Relaxed structures from a DFT study of an O vacancy near the interface of Al2O3 on cation-terminated In0.5Ga0.5As(001)

They can include metastable forms and reference structures, such as a clean host or a free molecule. Learned potentials proposed many of the starting structures, and made any amorphous part.

A periodic cell (Al58As48Ga28H2In28O97), relaxed in r2SCAN:
261
Lattice="11.849 0 0 0 11.7451 0 0.4268 0.5867 31.418" pbc="T T T"
In 0.384 0.181 0.102
Ga 9.146 3.105 0.107
O 7.855 10.546 0.065
In 6.7 5.279 0.16
In 11.358 6.607 0.269
Ga 2.609 3.537 0.367
In 6.143 0.027 0.462
Ga 8.933 9.275 0.923
Ga 2.762 9.212 1.014
As 7.561 1.882 1.643
As 4.125 5.096 1.59
As 10.169 4.76 1.692
As 1.609 1.774 1.823
As 7.39 7.599 1.765
As 1.345 7.546 1.94
As 10.454 10.872 1.896
As 4.359 10.697 2.028
In 5.767 3.486 2.923
Ga 8.897 0.435 3.238
In 11.827 3.3 3.161
Ga 8.757 6.218 3.234
Ga 2.841 6.12 3.337
Ga 2.95 0.462 3.39
In 5.96 9.06 3.354
In 11.798 9.243 3.383
As 4.411 1.944 4.678
As 10.223 1.9 4.717
As 7.428 4.697 4.651
As 4.227 7.677 4.747
As 10.195 7.662 4.722
As 7.551 10.651 4.713
As 1.512 4.685 4.801
As 1.639 10.642 4.803
In 5.947 0.392 6.138
In 5.895 6.211 6.137
In 11.827 0.393 6.159
Ga 2.981 3.278 6.187
Ga 8.834 3.306 6.161
In 11.809 6.234 6.203
Ga 2.978 9.164 6.244
Ga 8.873 9.157 6.172
As 7.512 7.673 7.632
As 4.371 10.65 7.649
As 10.266 10.615 7.63
As 1.623 1.804 7.653
As 7.539 1.811 7.669
As 4.342 4.74 7.656
As 10.22 4.743 7.654
As 1.603 7.677 7.672
Ga 2.99 0.336 9.1
Ga 8.922 0.328 9.092
In 5.953 3.29 9.116
In 11.861 3.28 9.087
Ga 2.987 6.201 9.092
Ga 8.889 6.218 9.092
In 5.944 9.154 9.101
In 11.852 9.154 9.105
As 4.368 1.795 10.574
As 10.307 1.773 10.578
As 1.621 4.75 10.563
As 7.571 4.751 10.592
As 4.379 7.632 10.57
As 10.29 7.642 10.579
As 1.624 10.605 10.567
As 7.58 10.585 10.574
In 6.021 0.356 12.009
Ga 2.997 3.278 11.982
Ga 8.965 3.278 12.002
Ga 2.977 9.088 11.96
Ga 8.931 9.093 12.021
In 11.902 0.311 12.064
In 6.005 6.214 12.075
In 11.903 6.199 12.065
As 4.388 10.539 13.348
As 7.625 1.844 13.483
As 1.647 1.851 13.482
As 4.394 4.693 13.479
As 10.354 4.675 13.543
As 1.657 7.676 13.542
As 10.298 10.526 13.498
As 7.648 7.625 13.585
Ga 3.07 0.298 14.726
Ga 8.996 0.342 14.878
Ga 3.05 6.157 14.912
In 5.988 9.181 14.878
In 5.969 3.232 14.971
Ga 9.018 6.09 15.045
In 11.809 9.027 15.034
In 11.939 3.254 15.083
As 1.63 10.707 16.198
As 4.529 1.485 16.298
As 7.496 10.779 16.299
As 4.519 7.581 16.354
As 10.396 1.615 16.49
As 7.657 4.546 16.511
As 1.805 4.716 16.474
As 10.418 7.442 16.659
Ga 2.934 9.064 17.38
Ga 8.809 9.112 17.446
Ga 3.127 2.922 17.594
In 6.431 6.449 17.752
In 0.467 0.506 17.976
Ga 8.915 2.858 17.98
In 6.136 0.418 18.222
O 1.608 7.977 18.166
In 0.529 6.188 18.26
O 7.414 8.166 18.324
O 1.702 2.111 18.568
O 7.92 1.498 18.904
O 4.4 3.314 18.939
H 9.659 3.739 19.026
O 2.886 10.014 19.088
O 8.838 10.125 19.113
O 3.477 6.006 19.524
O 4.416 0.684 19.593
Al 1.471 8.96 19.597
O 0.825 4.616 19.747
Al 7.28 9.284 19.69
O 5.792 10.22 19.673
Al 4.682 4.818 19.769
O 6.17 5.808 19.777
O 11.621 9.32 19.845
O 11.747 11.745 19.925
Al 1.254 2.949 20.041
Al 10.298 10.615 20.079
Al 4.131 10.767 20.122
Al 4.451 2.234 20.544
O 11.901 6.948 20.494
Al 8.107 1.459 20.706
O 11.575 2.474 20.79
O 6.363 2.185 20.88
Al 3.229 6.79 21.008
O 2.403 8.299 20.966
O 9.68 0.48 21.1
O 2.686 2.916 21.088
O 7.326 8.181 21.117
Al 0.588 5.493 21.227
Al 6.322 6.687 21.334
Al 11.151 8.341 21.333
O 4.849 4.011 21.374
O 9.735 9.557 21.419
O 8.667 3.071 21.499
Al 11.531 0.813 21.592
O 3.321 10.6 21.811
Al 10.404 3.242 21.895
Al 6.795 3.659 21.891
O 7.441 11.9 21.875
O 2.237 5.646 22.007
O 4.684 6.907 22.01
O 4.394 1.204 22.157
O 11.078 4.868 22.221
O 7.044 5.399 22.341
O 1.345 0.872 22.376
Al 3.186 4.061 22.429
Al 8.613 8.531 22.387
Al 6.078 1.061 22.549
O 10.026 7.398 22.473
O 0.495 9.024 22.521
Al 2.319 9.221 22.487
Al 9.077 11.459 22.742
Al 2.984 12.096 22.796
O 10.959 11.403 23.037
O 11.114 2.275 23.213
O 6.61 2.646 23.335
Al 10.402 5.994 23.426
O 1.707 3.709 23.598
O 8.565 9.947 23.606
O 4.274 4.732 23.72
O 7.66 7.643 23.671
O 3.063 8.113 23.689
Al 1.141 2.016 23.776
Al 3.956 6.546 23.838
Al 11.957 10.201 23.776
O 8.924 1.104 23.92
Al 7.32 5.965 24.03
O 1.921 10.307 24.104
O 2.89 1.259 24.347
O 9.064 5.331 24.33
O 6.249 12.13 24.342
O 11.835 6.375 24.443
Al 7.413 1.711 24.562
Al 1.278 5.069 24.703
Al 10.409 1.606 24.826
O 5.439 6.83 24.768
Al 8.004 8.885 24.876
O 12.175 1.354 25.204
O 6.891 4.695 25.178
O 2.702 5.923 25.241
Al 2.59 8.996 25.154
O 11.161 9.45 25.19
Al 5.14 4.536 25.256
O 6.467 9.493 25.54
O 10.298 3.282 25.695
Al 8.619 4.098 25.679
Al 11.681 7.745 25.712
Al 6.117 11.21 25.847
Al 3.77 1.418 25.883
O 7.916 2.433 26.03
O 4.75 2.934 25.966
O 9.033 8.067 25.985
Al 5.486 8.074 26.058
O 1.401 8.335 26.247
O 9.839 12.034 26.21
O 1.058 4.268 26.271
O 3.843 8.683 26.35
O 4.613 11.732 26.533
Al 10.721 10.522 26.608
Al 0.858 1.04 26.835
O 4.597 5.285 26.886
Al 2.656 5.06 27.024
O 11.049 6.691 26.987
O 2.488 1.497 27.109
Al 11.433 3.606 27.056
Al 9.258 6.752 27.108
O 0.502 11.119 27.071
O 8.784 5.049 27.171
O 6.565 7.3 27.225
O 7.038 11.906 27.187
Al 8.543 1.161 27.327
Al 4.928 3.581 27.749
Al 2.63 8.026 27.7
O 11.592 2.003 27.798
O 1.851 6.399 27.907
O 10.825 9.493 28.112
O 3.173 3.779 28.19
Al 5.574 6.186 28.241
O 8.992 2.597 28.358
Al 12.036 6.2 28.408
Al 5.398 12.013 28.394
O 4.939 2.01 28.468
O 6.358 4.511 28.472
Al 8.175 4.14 28.642
O 11.72 4.478 28.618
O 4.089 7.329 28.584
O 5.889 9.497 28.618
O 8.87 7.283 28.692
Al 7.315 8.303 28.655
Al 0.411 10.388 28.696
Al 3.109 1.935 28.791
O 1.978 9.456 28.767
O 9.261 12.014 28.804
Al 10.565 1.419 29.196
O 3.697 11.838 29.15
O 8.429 9.487 29.333
Al 10.002 8.49 29.44
O 11.499 7.287 29.615
Al 4.999 8.402 29.649
Al 8.076 11.122 29.741
O 11.76 11.764 29.691
O 6.293 7.153 29.755
O 6.519 11.968 29.797
O 1.716 2.141 29.866
Al 3.003 10.454 29.871
Al 0.644 3.549 30.011
O 8.743 4.624 30.195
O 10.957 2.615 30.555
O 4.029 9.292 30.746
H 4.03 3.431 30.767
O 1.417 4.738 31.012
O 10.398 8.855 31.146
O 2.068 10.835 31.293

A periodic cell (Al58As48Ga28H2In28O97, charge +2), relaxed in HSE06:
261
Lattice="11.849 0 0 0 11.7451 0 0.4268 0.5867 31.418" pbc="T T T"
O 7.814 10.493 0.03
In 0.439 0.159 0.147
Ga 9.039 3.132 0.105
In 6.536 5.627 0.123
Ga 2.616 3.359 0.218
In 11.384 6.63 0.212
In 6.135 11.744 0.457
Ga 8.961 9.284 0.835
Ga 2.8 9.206 0.983
As 4.363 4.747 1.504
As 7.616 1.783 1.647
As 10.238 4.731 1.624
As 1.676 1.735 1.835
As 7.54 7.49 1.779
As 1.455 7.458 1.858
As 10.514 10.789 1.889
As 4.41 10.641 2.033
In 5.912 3.264 3.078
In 11.872 3.259 3.135
Ga 9 0.38 3.247
Ga 3.079 6.095 3.196
Ga 8.895 6.081 3.262
In 5.989 8.98 3.316
Ga 3.007 0.388 3.406
In 11.884 9.127 3.355
As 1.68 4.648 4.641
As 7.632 10.549 4.638
As 4.466 1.818 4.73
As 10.312 1.85 4.709
As 7.516 4.627 4.678
As 4.332 7.589 4.728
As 10.287 7.574 4.705
As 1.677 10.566 4.776
In 6.04 0.259 6.145
In 0.104 6.14 6.138
In 11.894 0.324 6.167
Ga 3.038 3.233 6.171
Ga 8.923 3.234 6.187
In 5.982 6.136 6.168
Ga 3.026 9.093 6.221
Ga 8.952 9.081 6.156
As 7.6 1.734 7.645
As 1.676 1.76 7.626
As 4.4 4.678 7.642
As 10.336 4.687 7.612
As 1.663 7.61 7.645
As 7.579 7.625 7.617
As 4.432 10.559 7.628
As 10.323 10.552 7.609
Ga 3.049 0.28 9.079
Ga 8.977 0.262 9.097
In 6.006 3.213 9.104
In 11.922 3.215 9.1
Ga 3.045 6.145 9.094
Ga 8.979 6.162 9.066
In 6 9.083 9.113
In 11.907 9.089 9.092
As 7.624 4.699 10.541
As 1.667 10.557 10.535
As 4.416 1.737 10.556
As 10.356 1.717 10.567
As 1.666 4.702 10.554
As 4.429 7.575 10.567
As 10.347 7.592 10.563
As 7.617 10.537 10.564
In 6.057 0.304 12.013
Ga 3.04 3.226 11.979
Ga 9 3.23 11.99
Ga 3.017 9.047 11.955
Ga 8.971 9.042 12.015
In 11.95 0.258 12.059
In 6.061 6.149 12.061
In 11.95 6.153 12.066
As 4.419 10.503 13.346
As 1.675 1.811 13.473
As 7.643 1.808 13.471
As 4.436 4.65 13.464
As 10.381 4.64 13.521
As 1.683 7.645 13.532
As 10.334 10.486 13.481
As 7.669 7.585 13.567
Ga 3.096 12.008 14.736
Ga 9.013 0.295 14.865
Ga 3.083 6.121 14.901
In 6.01 9.139 14.876
In 5.994 3.195 14.976
Ga 9.044 6.057 15.036
In 11.835 9 15.031
In 11.953 3.22 15.067
As 1.638 10.687 16.204
As 4.538 1.472 16.313
As 7.497 10.752 16.291
As 4.532 7.553 16.354
As 10.395 1.597 16.467
As 7.67 4.531 16.502
As 1.807 4.691 16.454
As 10.432 7.423 16.645
Ga 2.939 9.037 17.392
Ga 8.805 9.083 17.449
Ga 3.115 2.908 17.609
In 6.444 6.425 17.757
In 0.458 0.51 17.955
Ga 8.902 2.826 17.976
In 6.128 0.396 18.227
In 0.541 6.173 18.237
O 1.596 7.968 18.171
O 7.41 8.144 18.331
O 1.671 2.118 18.575
O 7.88 1.495 18.914
O 4.375 3.323 18.951
H 9.66 3.696 19.024
O 2.889 9.996 19.088
O 8.824 10.11 19.103
O 3.439 6.008 19.532
O 4.413 0.692 19.607
Al 1.454 8.956 19.595
O 0.772 4.625 19.744
Al 7.265 9.277 19.682
O 5.789 10.238 19.659
Al 4.645 4.828 19.78
O 6.135 5.814 19.778
O 11.617 9.343 19.857
O 11.693 11.768 19.889
Al 1.223 2.963 20.046
Al 10.271 10.614 20.071
Al 4.117 10.777 20.121
O 11.875 6.966 20.491
Al 4.429 2.248 20.551
Al 8.076 1.485 20.717
O 11.556 2.487 20.827
O 6.336 2.217 20.898
Al 3.188 6.798 21.009
O 2.38 8.315 20.973
O 9.648 0.494 21.101
O 2.658 2.935 21.088
O 7.293 8.193 21.127
Al 0.541 5.51 21.222
Al 6.288 6.699 21.329
Al 11.13 8.353 21.332
O 4.816 4.033 21.386
O 9.714 9.556 21.407
O 8.64 3.094 21.506
Al 11.504 0.806 21.555
O 3.284 10.635 21.807
Al 10.374 3.257 21.915
Al 6.773 3.689 21.896
O 7.418 11.954 21.911
O 2.192 5.661 22.009
O 4.648 6.92 22.005
O 4.365 1.235 22.176
O 11.034 4.893 22.231
O 1.299 0.902 22.384
Al 3.151 4.084 22.422
O 7.02 5.43 22.357
Al 8.589 8.554 22.389
O 9.996 7.418 22.483
O 0.469 9.037 22.527
Al 2.289 9.251 22.478
Al 6.05 1.11 22.565
Al 9.055 11.505 22.748
Al 2.944 12.133 22.793
O 10.938 11.432 23.019
O 11.069 2.353 23.276
O 6.588 2.692 23.349
Al 10.358 6.017 23.435
O 1.681 3.729 23.603
O 8.548 9.983 23.594
O 4.231 4.772 23.717
O 7.649 7.684 23.703
O 3.043 8.15 23.682
Al 1.075 2.051 23.771
Al 3.931 6.583 23.811
Al 11.923 10.225 23.759
O 8.914 1.13 23.948
Al 7.29 6.006 24.043
O 1.882 10.331 24.098
O 2.84 1.272 24.361
O 9.032 5.395 24.399
O 11.8 6.409 24.441
O 6.229 12.191 24.378
Al 7.407 1.755 24.558
Al 1.241 5.102 24.673
O 5.404 6.883 24.755
Al 10.359 1.679 24.874
Al 7.965 8.958 24.876
Al 2.562 9.03 25.133
O 12.126 1.438 25.238
Al 5.092 4.572 25.242
O 6.84 4.751 25.205
O 2.651 5.961 25.227
O 11.124 9.486 25.19
O 6.426 9.571 25.539
Al 11.672 7.786 25.684
O 10.232 3.345 25.782
Al 8.554 4.164 25.755
Al 3.721 1.464 25.885
Al 6.103 11.288 25.885
O 7.884 2.484 26.027
O 4.676 2.995 25.983
Al 5.454 8.141 26.015
O 8.918 8.201 26.088
O 1.376 8.385 26.242
O 1.006 4.331 26.266
O 3.811 8.73 26.342
O 9.801 12.11 26.272
Al 10.681 10.579 26.597
O 4.603 11.82 26.575
Al 0.816 1.097 26.844
O 4.521 5.344 26.861
Al 2.598 5.114 26.981
O 10.989 6.755 26.959
O 2.445 1.541 27.128
Al 11.415 3.65 27.069
Al 9.201 6.821 27.108
O 0.466 11.177 27.07
O 8.659 5.144 27.249
O 6.49 7.366 27.233
O 7.012 11.982 27.25
Al 8.479 1.311 27.396
Al 4.827 3.658 27.745
Al 2.604 8.079 27.671
O 11.548 2.052 27.845
O 1.826 6.458 27.888
O 10.826 9.538 28.101
O 3.085 3.845 28.187
Al 5.461 6.264 28.189
Al 12.007 6.251 28.348
Al 5.374 12.131 28.394
O 4.889 2.106 28.493
O 8.667 2.754 28.464
O 6.182 4.638 28.545
O 11.678 4.54 28.624
O 4.054 7.398 28.595
Al 7.314 8.384 28.591
O 5.911 9.559 28.598
Al 7.959 4.298 28.74
O 8.834 7.318 28.723
Al 0.417 10.41 28.663
Al 3.062 1.993 28.798
O 1.982 9.509 28.756
O 9.249 12.164 28.868
O 8.449 9.565 29.249
O 3.677 11.917 29.172
Al 10.664 1.369 29.274
Al 9.999 8.534 29.393
O 11.486 7.308 29.583
Al 4.992 8.494 29.593
Al 8.044 11.181 29.692
O 11.795 11.75 29.729
O 6.273 7.237 29.784
O 6.485 12.022 29.814
O 1.649 2.167 29.88
Al 3.001 10.512 29.856
Al 0.593 3.59 29.999
O 10.865 2.705 30.528
O 8.264 4.767 30.464
H 4.04 3.27 30.627
O 4.052 9.359 30.714
O 1.455 4.706 31.013
O 10.415 8.862 31.097
O 2.094 10.838 31.309

A periodic cell (Al58As48Ga28H2In28O97), relaxed in HSE06:
261
Lattice="11.849 0 0 0 11.7451 0 0.4268 0.5867 31.418" pbc="T T T"
In 6.512 5.637 0.03
In 0.502 0.095 0.08
Ga 9.08 3.124 0.066
O 7.853 10.552 0.092
Ga 2.675 3.298 0.242
In 11.395 6.632 0.258
In 6.144 0.035 0.45
Ga 8.96 9.266 0.833
Ga 2.923 9.158 0.858
As 4.399 4.727 1.525
As 7.651 1.795 1.648
As 10.263 4.704 1.639
As 1.692 1.666 1.838
As 1.536 7.463 1.821
As 7.536 7.457 1.759
As 10.553 10.762 1.871
As 4.442 10.617 2.015
In 0.055 3.224 3.115
In 5.943 3.256 3.079
Ga 9.034 0.361 3.218
Ga 3.106 6.077 3.183
Ga 8.903 6.063 3.243
In 6.015 8.957 3.298
In 0.09 9.111 3.318
Ga 3.025 0.341 3.402
As 1.695 4.633 4.635
As 7.65 10.539 4.629
As 4.483 1.795 4.724
As 10.329 1.835 4.709
As 7.534 4.622 4.693
As 4.348 7.583 4.732
As 10.315 7.567 4.679
As 1.693 10.543 4.794
In 6.055 0.243 6.139
In 0.111 6.125 6.122
Ga 8.975 9.072 6.137
In 11.904 0.311 6.164
Ga 3.053 3.217 6.16
Ga 8.939 3.223 6.186
In 5.991 6.131 6.17
Ga 3.041 9.076 6.23
As 7.605 1.726 7.649
As 1.681 1.755 7.631
As 4.403 4.672 7.646
As 10.344 4.683 7.62
As 1.662 7.597 7.65
As 7.593 7.625 7.619
As 10.328 10.546 7.616
As 4.44 10.554 7.639
Ga 3.052 0.278 9.088
Ga 8.978 0.259 9.105
In 6.008 3.208 9.109
In 11.925 3.211 9.108
Ga 3.043 6.138 9.101
Ga 8.981 6.16 9.074
In 6.007 9.078 9.12
In 11.909 9.081 9.098
As 1.659 10.56 10.547
As 4.411 1.743 10.571
As 10.349 1.722 10.581
As 1.658 4.706 10.57
As 7.617 4.701 10.553
As 4.422 7.578 10.576
As 10.341 7.594 10.579
As 7.611 10.541 10.579
In 6.048 0.309 12.033
Ga 3.031 3.233 11.999
Ga 8.99 3.236 12.012
Ga 3.006 9.05 11.973
Ga 8.96 9.047 12.034
In 11.939 0.261 12.077
In 6.047 6.149 12.077
In 11.939 6.155 12.091
As 4.399 10.515 13.364
As 1.654 1.825 13.49
As 7.626 1.819 13.496
As 4.417 4.662 13.488
As 10.361 4.652 13.548
As 10.318 10.495 13.5
As 7.647 7.596 13.582
As 1.664 7.658 13.556
Ga 3.077 0.282 14.76
Ga 8.992 0.3 14.896
Ga 3.059 6.132 14.937
In 5.988 9.15 14.901
In 5.969 3.205 15.01
In 11.935 3.234 15.102
Ga 9.019 6.077 15.068
In 11.81 9.011 15.069
As 1.605 10.717 16.221
As 4.513 1.481 16.34
As 7.465 10.766 16.317
As 4.505 7.577 16.385
As 10.372 1.606 16.491
As 7.637 4.559 16.528
As 1.771 4.72 16.491
As 10.391 7.448 16.68
Ga 2.901 9.065 17.419
Ga 8.765 9.113 17.515
Ga 3.083 2.923 17.637
In 6.42 6.461 17.806
In 0.422 0.516 18.013
Ga 8.872 2.834 18.006
O 1.531 8.013 18.164
In 6.105 0.398 18.283
In 0.501 6.203 18.304
O 7.392 8.166 18.412
O 1.627 2.143 18.584
O 7.857 1.507 18.931
O 4.355 3.341 18.948
H 9.641 3.728 19.02
O 2.837 10.028 19.094
O 8.772 10.163 19.133
O 3.399 6.023 19.512
O 4.374 0.709 19.6
Al 1.375 8.992 19.602
O 5.758 10.26 19.679
O 0.739 4.644 19.765
Al 4.606 4.844 19.796
O 6.094 5.839 19.794
Al 7.248 9.303 19.781
O 11.528 9.355 19.851
O 11.671 11.781 19.933
Al 1.181 2.979 20.071
Al 10.216 10.651 20.137
Al 4.074 10.796 20.143
O 11.82 6.979 20.472
Al 4.411 2.257 20.577
Al 8.046 1.491 20.753
O 11.503 2.516 20.825
O 6.31 2.223 20.905
O 2.314 8.325 20.944
Al 3.131 6.812 20.994
O 9.608 0.505 21.112
O 2.633 2.944 21.083
O 7.228 8.22 21.221
Al 0.484 5.531 21.252
Al 11.038 8.356 21.344
O 4.788 4.033 21.379
Al 6.234 6.72 21.363
O 9.62 9.556 21.428
O 8.606 3.112 21.5
Al 11.463 0.854 21.614
O 3.238 10.629 21.794
Al 10.333 3.297 21.944
Al 6.749 3.705 21.915
O 7.386 11.948 21.925
O 2.153 5.666 21.989
O 4.584 6.928 21.98
O 4.342 1.209 22.172
O 10.985 4.925 22.235
O 1.288 0.93 22.381
Al 3.103 4.088 22.431
O 6.967 5.456 22.369
O 9.935 7.409 22.48
Al 8.529 8.568 22.535
O 0.396 9.061 22.504
Al 2.214 9.253 22.461
Al 6.023 1.107 22.607
Al 9.027 11.497 22.801
Al 2.912 12.113 22.817
O 10.915 11.449 23.002
O 11.05 2.34 23.256
O 6.567 2.706 23.356
Al 10.31 6.046 23.501
O 1.645 3.747 23.602
O 2.926 8.099 23.628
O 4.19 4.754 23.694
O 8.589 9.986 23.684
Al 1.073 2.065 23.781
Al 3.842 6.557 23.794
Al 11.873 10.239 23.779
O 8.893 1.167 23.948
O 7.661 7.712 23.888
Al 7.293 6.016 24.063
O 1.852 10.333 24.053
O 8.979 5.206 24.264
O 6.209 0.478 24.376
O 2.831 1.285 24.358
O 11.798 6.359 24.435
Al 7.386 1.778 24.582
Al 1.22 5.104 24.721
O 5.323 6.813 24.713
Al 10.346 1.708 24.904
Al 2.444 8.974 25.089
O 12.122 1.465 25.23
Al 5.064 4.657 25.242
O 6.821 4.789 25.246
O 2.662 5.94 25.242
Al 8.251 8.99 25.172
O 11.11 9.57 25.206
O 6.378 9.573 25.406
O 9.566 7.604 25.56
Al 8.555 4.154 25.72
Al 11.457 7.767 25.701
O 10.264 3.374 25.798
Al 3.728 1.475 25.88
Al 5.434 8.164 25.873
Al 6.117 11.249 25.856
O 7.871 2.519 26.043
O 4.647 3.038 25.967
O 1.288 8.316 26.213
O 3.763 8.74 26.213
O 9.791 0.514 26.287
O 1.064 4.301 26.304
O 4.621 11.834 26.548
Al 10.4 10.546 26.629
Al 0.782 1.073 26.832
O 4.536 5.362 26.898
Al 2.64 5.102 27.012
O 11.177 6.552 27.048
Al 9.415 6.666 27.044
O 12.158 11.192 27.049
O 2.431 1.498 27.12
Al 11.448 3.678 27.098
O 6.538 7.449 27.093
O 8.723 5.075 27.249
O 7.004 12.035 27.22
Al 8.49 1.315 27.384
Al 2.631 8.088 27.592
Al 4.865 3.67 27.735
O 11.584 2.073 27.873
O 1.943 6.448 27.972
Al 7.608 8.812 27.983
Al 5.574 6.334 28.142
O 10.841 9.469 28.146
O 3.118 3.812 28.212
Al 12.139 6.208 28.45
O 4.161 7.552 28.439
O 6.054 9.701 28.441
Al 5.434 12.118 28.35
O 4.931 2.101 28.469
O 8.722 2.712 28.516
O 6.247 4.635 28.489
O 8.877 7.465 28.454
Al 0.403 10.4 28.592
Al 7.99 4.262 28.717
O 11.778 4.498 28.694
O 1.991 9.525 28.68
Al 3.105 1.957 28.759
O 9.268 12.117 28.855
O 3.732 11.905 29.139
Al 10.661 1.361 29.248
Al 9.999 8.502 29.408
Al 5.202 8.561 29.435
O 8.467 9.546 29.403
O 11.474 7.225 29.656
Al 8.079 11.18 29.744
O 11.808 11.735 29.718
O 6.188 7.116 29.761
Al 3.051 10.476 29.759
O 6.524 12.039 29.827
O 1.731 2.116 29.913
Al 0.658 3.527 30.022
O 8.31 4.767 30.442
O 10.904 2.667 30.553
O 4.195 9.382 30.59
H 4.143 3.225 30.693
O 1.506 4.628 31.074
O 10.419 8.807 31.141
O 2.166 10.777 31.246
